Relaxed structures from a DFT study of interstitial Fe in B4C (Cm)

They can include metastable forms and reference structures, such as a clean host or a free molecule. Learned potentials proposed many of the starting structures, and made any amorphous part.

A periodic cell (B96C24Fe, charge +3, net moment 5 μB), relaxed in r2SCAN:
121
Lattice="-4.8622 0 8.8409 -8.7521 -5.594 -0.0004 8.7521 -5.594 0.0004" pbc="T T T"
B 0.867 -9.725 0.518
B 0.869 -7.054 0.516
B 5.246 -6.955 0.527
B -3.454 -6.94 0.508
B -3.503 -4.232 0.527
B 0.818 -4.226 0.474
B 5.299 -4.249 0.509
B 0.822 -1.368 0.476
B -1.978 -9.286 1.345
B -1.977 -7.498 1.343
B -6.354 -6.361 1.329
B 2.398 -4.826 1.324
B -2.003 -3.697 1.346
Fe 2.124 -2.794 1.34
B -2.002 -1.898 1.344
B -0.574 -10.26 1.435
B 3.816 -7.491 1.437
B -4.843 -7.428 1.433
B 2.378 -6.555 1.357
B -0.573 -6.52 1.434
B -0.607 -4.711 1.425
B -6.373 -4.632 1.356
B 3.909 -3.759 1.434
B -4.936 -3.693 1.439
B -0.608 -0.879 1.428
B 0.932 -9.737 2.281
B -3.389 -6.954 2.293
B 0.934 -7.04 2.278
B 5.321 -6.966 2.281
B -7.866 -6.943 2.298
B -3.43 -4.219 2.28
B 0.883 -4.241 2.296
B 5.364 -4.234 2.291
B -2.524 -8.39 2.802
B 1.811 -5.636 2.81
B -6.942 -5.546 2.814
B -2.557 -2.796 2.797
B -4.306 -8.391 2.938
B -8.754 -5.557 2.923
B -0.003 -5.628 2.92
B -4.351 -2.796 2.914
C 1.061 -8.388 3.111
C -3.299 -5.59 3.107
C 5.455 -5.597 3.108
C 1.078 -2.796 3.099
B -0.291 -2.797 3.549
B -0.27 -8.388 3.622
B -4.639 -5.57 3.6
B 4.113 -5.618 3.596
C -1.614 -8.39 4.103
C -5.989 -5.588 4.08
C 2.763 -5.599 4.079
C -1.608 -2.794 4.09
B -6.801 -8.391 4.433
C -5.069 -8.389 4.395
B 1.941 -8.39 4.426
C -9.461 -5.587 4.407
B -2.433 -5.593 4.427
C -0.709 -5.597 4.405
C -5.08 -2.796 4.397
B -2.435 -0.001 4.429
B 2.809 -6.956 4.947
B -5.938 -6.947 4.94
B -5.94 -4.23 4.947
B -1.559 -4.16 4.945
B 2.817 -4.24 4.939
B -1.56 -1.434 4.945
B -1.569 -9.75 4.959
B -1.568 -7.031 4.957
B -4.426 -9.295 5.76
B -7.386 -7.48 5.85
B -4.427 -7.489 5.759
B -8.8 -6.49 5.765
B -0.056 -6.497 5.774
B -8.807 -4.692 5.773
B -0.049 -4.697 5.764
B -4.436 -3.698 5.762
B -4.436 -1.897 5.76
B -3.009 -10.279 5.859
B 1.366 -7.481 5.857
B -3.009 -6.501 5.86
B -3.01 -4.678 5.856
B -7.386 -3.704 5.859
B 1.368 -3.708 5.851
B -3.01 -0.914 5.86
B -1.488 -9.759 6.7
B -5.866 -6.97 6.683
B -1.487 -7.021 6.699
B 2.879 -6.962 6.694
B -5.872 -4.225 6.692
B -1.49 -4.177 6.697
B 2.889 -4.219 6.681
B -1.49 -1.415 6.698
B -4.988 -8.391 7.199
B -9.369 -5.589 7.221
B -0.617 -5.596 7.221
B -5.017 -2.797 7.201
B -6.773 -8.392 7.314
B -11.163 -5.58 7.326
B -2.411 -5.608 7.325
B -6.798 -2.798 7.332
C -1.353 -8.39 7.524
C -5.739 -5.602 7.505
C 3.015 -5.587 7.508
C -1.297 -2.796 7.518
B -2.696 -2.795 7.765
B -2.703 -8.39 7.97
B -7.086 -5.577 7.968
B 1.666 -5.611 7.967
C -4.043 -8.39 8.49
C -8.415 -5.586 8.503
C 0.338 -5.6 8.502
C -4.002 -2.794 8.462
B -4.896 -11.145 8.824
B -9.175 -8.392 8.812
C -7.468 -8.39 8.812
B -4.895 -5.637 8.821
C -3.146 -5.637 8.799
C -11.898 -5.544 8.802
B -9.237 -2.797 8.839
C -7.51 -2.796 8.819

A periodic cell (B96C24Fe, net moment 2 μB), relaxed in r2SCAN with forces of up to 0.12 eV/Å left:
121
Lattice="-4.8622 0 8.8409 -8.7521 -5.594 -0.0004 8.7521 -5.594 0.0004" pbc="T T T"
B 0.885 -9.742 0.5
B -3.522 -6.976 0.481
B 0.912 -7.03 0.475
B 5.24 -6.923 0.491
B -3.522 -4.193 0.481
B 5.243 -4.246 0.491
B 0.911 -4.142 0.475
B 0.887 -1.428 0.499
B -2.002 -9.356 1.332
B -1.951 -7.644 1.3
B -6.359 -6.487 1.32
B 2.394 -6.48 1.316
B -6.359 -4.683 1.318
B 2.394 -4.69 1.315
B -1.951 -3.526 1.304
B -2.002 -1.815 1.331
B -0.553 -10.284 1.412
B -4.947 -7.492 1.408
B 3.804 -7.453 1.405
B -0.501 -6.704 1.397
Fe -2.086 -5.584 1.36
B -0.501 -4.465 1.4
B -4.946 -3.676 1.41
B 3.805 -3.714 1.406
B -0.552 -0.884 1.414
B 0.98 -7.023 2.249
B 0.961 -1.415 2.25
B 0.959 -9.754 2.251
B -3.443 -7.014 2.262
B 5.3 -6.929 2.252
B -3.441 -4.154 2.263
B 5.302 -4.24 2.25
B 0.978 -4.146 2.251
B -2.576 -8.433 2.779
B -6.918 -5.584 2.768
B 1.824 -5.584 2.763
B -2.576 -2.735 2.781
B -4.362 -8.414 2.888
B -8.709 -5.585 2.885
B 0.02 -5.585 2.855
B -4.361 -2.757 2.888
C 1.1 -8.385 3.083
C -3.283 -5.584 3.083
C 5.445 -5.584 3.097
C 1.1 -2.783 3.083
B -0.258 -8.381 3.522
B -4.638 -5.586 3.522
B -0.258 -2.787 3.522
B 4.102 -5.586 3.566
C -1.597 -8.391 4.043
C -1.597 -2.777 4.044
C -5.965 -5.584 4.058
C 2.761 -5.585 4.059
B -2.417 -11.179 4.399
B -6.795 -8.379 4.405
C -5.072 -8.393 4.372
B 1.957 -8.387 4.405
C -9.437 -5.584 4.371
B -2.422 -5.585 4.412
C -0.691 -5.583 4.359
C -5.072 -2.774 4.373
B -1.542 -9.745 4.92
B -1.549 -7.028 4.908
B -5.922 -6.945 4.926
B 2.82 -6.941 4.922
B -5.919 -4.224 4.925
B 2.824 -4.228 4.922
B -1.551 -4.141 4.909
B -1.539 -1.423 4.92
B -4.417 -9.29 5.738
B -4.419 -7.491 5.738
B -8.784 -6.485 5.745
B -0.041 -6.488 5.728
B -8.785 -4.687 5.742
B -0.04 -4.686 5.725
B -4.42 -3.682 5.739
B -4.419 -1.882 5.736
B -2.99 -10.271 5.826
B -7.366 -7.471 5.832
B 1.382 -7.473 5.823
B -2.997 -6.497 5.826
B -2.998 -4.671 5.824
B -7.366 -3.697 5.833
B 1.383 -3.697 5.825
B -2.99 -0.898 5.828
B -1.473 -9.755 6.666
B -5.851 -6.953 6.674
B -1.477 -7.007 6.654
B 2.897 -6.956 6.668
B -5.849 -4.217 6.672
B -1.478 -4.163 6.655
B 2.898 -4.214 6.668
B -1.472 -1.413 6.667
B -4.979 -8.386 7.182
B -9.352 -5.583 7.183
B -0.606 -5.585 7.168
B -4.98 -2.783 7.182
B -6.778 -8.39 7.293
B -11.147 -5.585 7.297
B -2.397 -5.585 7.292
B -6.779 -2.781 7.293
C -1.343 -8.374 7.483
C -5.71 -5.585 7.472
C 3.028 -5.586 7.5
C -1.343 -2.796 7.483
B -2.688 -8.398 7.944
B -2.687 -2.772 7.945
B 1.679 -5.584 7.956
B -6.976 -5.582 8.199
C -4.017 -8.396 8.462
C -8.42 -5.583 8.467
C 0.335 -5.584 8.455
C -4.017 -2.772 8.462
B -4.847 -11.18 8.815
C -7.524 -8.424 8.772
B -0.494 -8.355 8.81
C -11.87 -5.583 8.791
B -4.868 -5.586 8.812
C -3.106 -5.582 8.788
B -0.493 -2.815 8.81
C -7.525 -2.743 8.773

A periodic cell (B96C24Fe, charge -1, net moment 1 μB), relaxed in r2SCAN with forces of up to 0.25 eV/Å left:
121
Lattice="-4.8622 0 8.8409 -8.7521 -5.594 -0.0004 8.7521 -5.594 0.0004" pbc="T T T"
B -0.071 -5.612 0.011
B 0.863 -9.762 0.518
B -3.556 -6.977 0.505
B 0.89 -7.028 0.494
B 5.221 -6.953 0.514
B 5.223 -4.262 0.515
B -3.551 -4.234 0.506
B 0.885 -4.19 0.491
B 0.864 -1.453 0.518
B -1.97 -7.643 1.341
B -6.385 -6.508 1.334
B 2.381 -6.499 1.34
B -6.384 -4.707 1.332
B 2.376 -4.713 1.337
B -1.968 -3.576 1.339
B -0.578 -10.302 1.433
B -2.028 -9.364 1.354
B -4.976 -7.509 1.428
B 3.782 -7.484 1.428
Fe -2.154 -5.612 1.359
B -0.526 -4.496 1.44
B -4.973 -3.703 1.431
B 3.78 -3.729 1.428
B -2.025 -1.854 1.351
B -0.577 -0.91 1.436
B -0.524 -6.73 1.451
B 0.941 -9.774 2.268
B 0.962 -7.052 2.279
B -3.472 -7.017 2.285
B 5.283 -6.957 2.269
B 5.281 -4.257 2.269
B -3.467 -4.195 2.285
B 0.955 -4.164 2.274
B 0.941 -1.437 2.268
B -2.612 -8.446 2.804
B -6.939 -5.605 2.786
B 1.812 -5.606 2.784
B -2.605 -2.767 2.801
B -4.383 -8.428 2.908
B -8.726 -5.606 2.902
B 0.001 -5.604 2.881
B -4.379 -2.787 2.91
C 1.112 -8.416 3.105
C -3.291 -5.605 3.126
C 5.429 -5.607 3.111
C 1.101 -2.8 3.105
B -0.281 -8.327 3.416
B -4.643 -5.61 3.548
B -0.278 -2.853 3.474
B 4.086 -5.61 3.577
C -1.597 -8.403 4.041
C -5.981 -5.606 4.072
C 2.749 -5.608 4.083
C -1.604 -2.804 4.051
C -5.087 -8.415 4.394
C -9.449 -5.605 4.384
B -2.43 -5.605 4.44
C -0.701 -5.603 4.389
B -6.81 -2.82 4.43
C -5.085 -2.798 4.396
B 1.943 -2.803 4.429
B -2.428 -0.011 4.411
B -1.542 -9.757 4.919
B -5.934 -6.965 4.946
B -1.556 -7.048 4.924
B 2.809 -6.966 4.946
B -5.931 -4.249 4.946
B -1.559 -4.162 4.932
B 2.812 -4.249 4.944
B -1.547 -1.45 4.928
B -2.997 -10.288 5.833
B -4.429 -9.311 5.758
B -4.429 -7.512 5.759
B 1.372 -7.5 5.847
B -8.797 -6.508 5.759
B -0.049 -6.511 5.752
B -8.795 -4.709 5.753
B -0.048 -4.707 5.752
B -4.431 -3.706 5.76
B 1.373 -3.715 5.848
B -4.429 -1.906 5.756
B -2.999 -0.918 5.839
B -7.377 -7.49 5.853
B -3.004 -6.517 5.851
B -3.003 -4.693 5.852
B -7.378 -3.722 5.854
B -1.483 -9.775 6.674
B -5.861 -6.969 6.694
B -1.485 -7.031 6.675
B 2.885 -6.983 6.691
B -5.859 -4.246 6.691
B -1.486 -4.183 6.681
B 2.886 -4.233 6.689
B -1.485 -1.433 6.679
B -4.992 -8.405 7.202
B -9.359 -5.604 7.194
B -0.613 -5.608 7.19
B -4.991 -2.81 7.202
B -6.792 -8.407 7.319
B -11.159 -5.604 7.307
B -2.4 -5.609 7.321
B -6.792 -2.809 7.317
C -1.359 -8.4 7.504
C -5.715 -5.607 7.479
C 3.009 -5.607 7.519
C -1.361 -2.812 7.505
B -2.702 -8.415 7.973
B 1.662 -5.606 7.984
B -2.704 -2.802 7.977
B -6.944 -5.606 8.285
C -4.033 -8.41 8.487
C -8.429 -5.605 8.47
C 0.321 -5.606 8.485
C -4.035 -2.804 8.488
C -7.536 -8.441 8.802
B -0.507 -8.39 8.834
C -11.89 -5.606 8.803
C -3.098 -5.611 8.817
C -7.538 -2.771 8.8
B -0.506 -2.824 8.833
B -4.869 -0.014 8.836

A periodic cell (B252C63Fe, charge +2, net moment 4 μB), relaxed in r2SCAN:
316
Lattice="1.4589 0 13.2618 -10.6971 -8.391 -4.4211 10.6971 -8.391 4.4211" pbc="T T T"
B -8.3 -9.163 -3.096
B -8.321 -7.431 -3.07
B -5.331 -9.753 -2.137
B -5.376 -7.011 -2.149
B -4.461 -11.188 -1.626
B -8.888 -8.342 -1.619
B -4.501 -5.592 -1.632
B -6.248 -11.188 -1.493
B -6.296 -5.587 -1.517
C -5.242 -8.388 -1.32
B -2.23 -5.603 -0.862
B -2.193 -11.188 -0.835
B -6.58 -8.36 -0.826
C -3.536 -11.188 -0.335
C -7.93 -8.382 -0.345
C -3.558 -5.594 -0.339
B -0.035 -16.739 -0.012
C -2.644 -13.982 -0.027
B -4.372 -8.39 0.003
C -2.643 -8.396 -0.027
B -0.036 -5.637 -0.013
C -2.647 -2.798 -0.03
B 0.861 -15.314 0.512
B 0.871 -12.618 0.522
B -3.5 -12.548 0.525
B -3.502 -9.828 0.526
B 0.873 -9.758 0.521
B -7.876 -9.742 0.523
B 0.86 -7.062 0.513
B -7.88 -7.019 0.526
B -3.504 -6.955 0.522
B -3.509 -4.234 0.521
B 0.834 -4.219 0.466
B 0.834 -1.375 0.468
B -2.003 -14.874 1.34
B -1.994 -13.08 1.344
B 2.381 -12.087 1.342
B -6.367 -10.284 1.342
B 2.382 -10.289 1.342
B -1.995 -9.297 1.344
B -2.002 -7.503 1.34
B -6.369 -6.494 1.342
B 2.397 -4.824 1.322
B -2 -3.698 1.337
B -1.999 -1.896 1.337
B -0.581 -15.842 1.428
B -0.573 -12.095 1.431
B -0.572 -10.28 1.431
B -4.946 -9.3 1.432
B -4.948 -7.482 1.431
B 2.375 -6.554 1.353
B -0.582 -6.533 1.428
B -0.594 -4.71 1.422
Fe 2.126 -2.798 1.368
B -0.593 -0.883 1.423
B 0.93 -15.326 2.279
B -3.431 -12.56 2.274
B 0.942 -12.603 2.271
B 5.324 -12.559 2.271
B -7.804 -9.762 2.271
B -3.433 -9.815 2.275
B 0.944 -9.772 2.27
B 5.323 -9.817 2.272
B -7.808 -7.014 2.272
B -3.431 -6.969 2.271
B 0.929 -7.049 2.28
B 5.323 -6.973 2.27
B -3.432 -4.221 2.272
B 0.894 -4.237 2.301
B 5.365 -4.232 2.284
B 0.894 -1.356 2.303
B -2.559 -13.982 2.79
B 1.821 -11.188 2.789
B -2.559 -8.394 2.79
B 6.196 -8.393 2.789
B 1.808 -5.642 2.802
B -2.56 -2.797 2.784
B 0.022 -11.187 2.9
B -4.354 -8.391 2.902
B 4.401 -8.397 2.904
B -0.004 -5.63 2.909
C 1.067 -13.969 3.105
C -3.303 -11.188 3.099
C 5.451 -11.188 3.098
C -7.678 -8.391 3.096
C 1.067 -8.406 3.105
C -3.303 -5.595 3.095
C 5.455 -5.597 3.101
C 1.063 -2.796 3.124
B -0.275 -13.96 3.587
B -4.645 -11.188 3.574
B 4.107 -11.188 3.574
B -9.023 -8.38 3.57
B -0.275 -8.416 3.587
B 8.468 -8.382 3.559
B -4.647 -5.592 3.571
B 4.117 -5.625 3.595
B -0.293 -2.798 3.58
C -1.615 -13.983 4.081
C -5.987 -11.188 4.08
C 2.768 -11.188 4.079
C -1.615 -8.393 4.081
C 7.139 -8.39 4.082
C -5.984 -5.595 4.08
C 2.767 -5.603 4.076
C -1.619 -2.797 4.084
B 1.945 -13.976 4.421
C 3.678 -13.98 4.394
B -2.432 -11.187 4.417
C -0.698 -11.189 4.391
B 6.317 -11.188 4.418
B -6.809 -8.391 4.416
C -5.076 -8.394 4.394
B 1.945 -8.398 4.421
C 3.678 -8.397 4.394
B -2.44 -5.597 4.419
C -0.709 -5.606 4.397
B 6.325 -5.594 4.425
B 1.956 -2.796 4.441
C 3.688 -2.797 4.398
B -1.56 -12.622 4.942
B 2.82 -12.545 4.944
B -5.936 -9.827 4.939
B -1.558 -9.754 4.941
B 2.818 -9.832 4.945
B 7.19 -9.751 4.941
B -5.936 -6.954 4.94
B -1.566 -7.037 4.945
B 2.819 -6.966 4.946
B 7.191 -7.03 4.944
B -1.563 -4.164 4.945
B 2.819 -4.242 4.944
B -0.049 -15.877 5.761
B 4.329 -13.084 5.762
B -0.047 -12.089 5.758
B -0.045 -10.288 5.758
B -4.422 -9.292 5.761
B 4.328 -9.293 5.763
B -7.381 -7.48 5.849
B -4.427 -7.491 5.763
B 4.329 -7.492 5.762
B -0.05 -6.5 5.762
B -0.051 -4.698 5.76
B 4.33 -3.701 5.763
B -0.052 -0.897 5.76
B 1.372 -14.888 5.852
B 1.376 -13.072 5.853
B -3.001 -12.096 5.851
B 5.749 -12.097 5.852
B -3 -10.279 5.851
B 5.749 -10.278 5.852
B -7.383 -9.303 5.851
B 1.376 -9.303 5.853
B 1.373 -7.486 5.852
B -3.006 -6.505 5.853
B 5.748 -6.502 5.853
B -3.006 -4.687 5.853
B 5.751 -4.684 5.853
B 1.371 -3.709 5.851
B 1.372 -1.883 5.852
B -1.481 -12.61 6.688
B 2.895 -12.56 6.692
B -5.864 -9.805 6.69
B -1.479 -9.765 6.687
B 2.893 -9.815 6.693
B 7.266 -9.763 6.692
B -5.86 -6.962 6.688
B -1.486 -7.018 6.691
B 2.891 -6.971 6.692
B 7.265 -7.015 6.693
B -1.485 -4.173 6.69
B 2.891 -4.222 6.692
B 3.767 -13.985 7.21
B -0.602 -11.188 7.205
B -4.989 -8.388 7.212
B 3.767 -8.392 7.209
B -0.611 -5.597 7.207
B 3.766 -2.797 7.208
B 1.971 -13.981 7.322
B -2.391 -11.187 7.312
B 6.342 -11.187 7.323
B -6.786 -8.373 7.316
B 1.971 -8.392 7.322
B 10.693 -8.353 7.33
B -2.408 -5.595 7.322
B 6.343 -5.592 7.323
B 1.968 -2.796 7.321
C -1.347 -13.982 7.514
C -5.688 -11.187 7.518
C 3.024 -11.188 7.517
C -1.346 -8.394 7.514
C 7.394 -8.39 7.516
C -5.73 -5.593 7.516
C 3.019 -5.593 7.517
C -1.355 -2.797 7.511
B 1.682 -11.188 7.992
B -2.689 -8.373 7.977
B 6.05 -8.393 7.992
B 1.674 -5.604 7.99
C 0.342 -11.188 8.496
C -4.028 -8.384 8.495
C 4.713 -8.39 8.501
C 0.337 -5.596 8.497
B -0.482 -13.984 8.835
C 1.249 -13.985 8.812
B -4.804 -11.188 8.816
C -3.088 -11.188 8.812
B 3.89 -11.187 8.839
C 5.623 -11.189 8.814
B -0.481 -8.391 8.835
C 1.25 -8.393 8.812
B 8.256 -8.387 8.841
C 9.988 -8.381 8.818
C -7.519 -8.345 8.799
B -4.861 -5.587 8.836
C -3.128 -5.593 8.814
B 3.888 -5.593 8.836
C 5.621 -5.593 8.814
B -0.489 -2.796 8.833
C 1.244 -2.798 8.811
B -3.938 -12.635 9.346
B -3.937 -9.741 9.346
B 0.386 -15.419 9.36
B 4.762 -12.624 9.363
B 0.393 -12.547 9.357
B 0.392 -9.829 9.358
B 4.764 -9.752 9.362
B 9.132 -9.821 9.366
B -3.988 -7.024 9.363
B 0.388 -6.957 9.359
B 4.759 -7.031 9.361
B 9.133 -6.949 9.365
B -3.987 -4.154 9.361
B 0.38 -4.237 9.356
B 4.763 -4.158 9.358
B 0.382 -1.357 9.355
B 1.896 -14.884 10.18
B 1.9 -13.083 10.178
B -2.449 -12.089 10.181
B 6.272 -12.089 10.182
B -2.449 -10.287 10.181
B 6.273 -10.288 10.182
B 1.899 -9.294 10.178
B 1.897 -7.493 10.18
B -2.478 -6.495 10.183
B 6.269 -6.494 10.184
B -2.481 -4.694 10.181
B 6.275 -4.694 10.181
B 1.885 -3.699 10.177
B 1.886 -1.895 10.176
B -1.057 -14.891 10.269
B -1.043 -13.078 10.269
B 3.319 -12.096 10.272
B 3.32 -10.279 10.272
B -5.333 -10.218 10.271
B -1.043 -9.297 10.269
B 7.69 -9.297 10.274
B -1.056 -7.484 10.269
B 7.692 -7.479 10.274
B -5.427 -6.483 10.272
B 3.315 -6.504 10.27
B 3.315 -4.681 10.272
B -1.062 -3.707 10.266
B -1.062 -1.886 10.266
B 0.457 -15.4 11.107
B 0.466 -12.559 11.107
B 4.836 -12.608 11.111
B 0.464 -9.816 11.108
B 4.838 -9.768 11.111
B 9.21 -9.811 11.112
B 0.458 -6.976 11.106
B 4.836 -7.023 11.11
B 9.212 -6.967 11.111
B 0.449 -4.225 11.106
B 4.835 -4.179 11.11
B 0.451 -1.368 11.105
B 1.336 -13.98 11.624
B 5.712 -11.188 11.629
B 1.335 -8.397 11.624
B 10.086 -8.389 11.628
B 5.708 -5.598 11.633
B 1.305 -2.797 11.61
B -0.46 -13.98 11.742
B 3.915 -11.187 11.744
B -0.46 -8.394 11.742
B 8.289 -8.389 11.743
B 3.91 -5.61 11.736
B -0.477 -2.796 11.738
C 0.599 -11.188 11.933
C 4.967 -8.392 11.937
C 0.576 -5.601 11.929
B 3.618 -2.799 12.228
B 3.621 -13.959 12.402
B 7.997 -11.188 12.407
B 3.621 -8.416 12.402
B 8.007 -5.613 12.398
C 2.283 -13.971 12.913
C 6.661 -11.188 12.918
C 2.283 -8.405 12.913
C 11.034 -8.389 12.918
C 6.668 -5.601 12.916
C 2.304 -2.797 12.876
C 3.192 -11.189 13.236
C 7.569 -8.393 13.235
C 3.177 -5.641 13.219
B 1.459 -11.187 13.259
B 5.836 -8.397 13.257
B 6.709 -9.831 13.783
B 6.711 -6.961 13.783
B 8.215 -9.292 14.603
B 8.219 -7.491 14.603
B 5.266 -13.067 14.692
B 5.266 -9.308 14.692
B 5.271 -7.501 14.694
B 5.363 -3.768 14.691
C 11.274 -8.384 16.35
